Relaxed structures: MgI2 on WSeS

In the stack, the two sheets are strained by up to about 3% to share a cell.

The stack (I8Mg4S7Se7W7), relaxed in r2SCAN+rVV10:
33
Lattice="8.4403 0 0 -4.2201 7.3095 0 0 0 24.1101" pbc="T T F"
Se 3.618 0.699 6.982
Se 0.602 1.74 6.983
Se 6.025 2.787 6.982
Se 3.012 3.827 6.984
Se -0.001 4.872 6.978
Se -3.017 5.918 6.98
Se 2.41 6.961 6.982
W 8.438 0.001 8.702
W 5.427 1.044 8.702
W 2.41 2.088 8.704
W -0.606 3.13 8.697
W 4.82 4.18 8.702
W 1.809 5.22 8.698
W -1.208 6.268 8.693
S 3.621 0.693 10.247
S 6.025 2.79 10.249
S -0.005 4.872 10.226
S -3.011 5.923 10.244
S 0.598 1.741 10.252
S 3.011 3.828 10.254
S 2.411 6.957 10.251
I 2.416 1.391 13.784
I 6.642 1.387 13.782
I 0.315 5.047 13.805
I 4.524 5.037 13.785
Mg 0.319 0.169 15.43
Mg 4.54 0.169 15.431
Mg -1.792 3.822 15.431
Mg 2.43 3.823 15.432
I 0.309 2.606 17.092
I 4.53 2.605 17.092
I -1.802 6.261 17.091
I 2.421 6.262 17.093
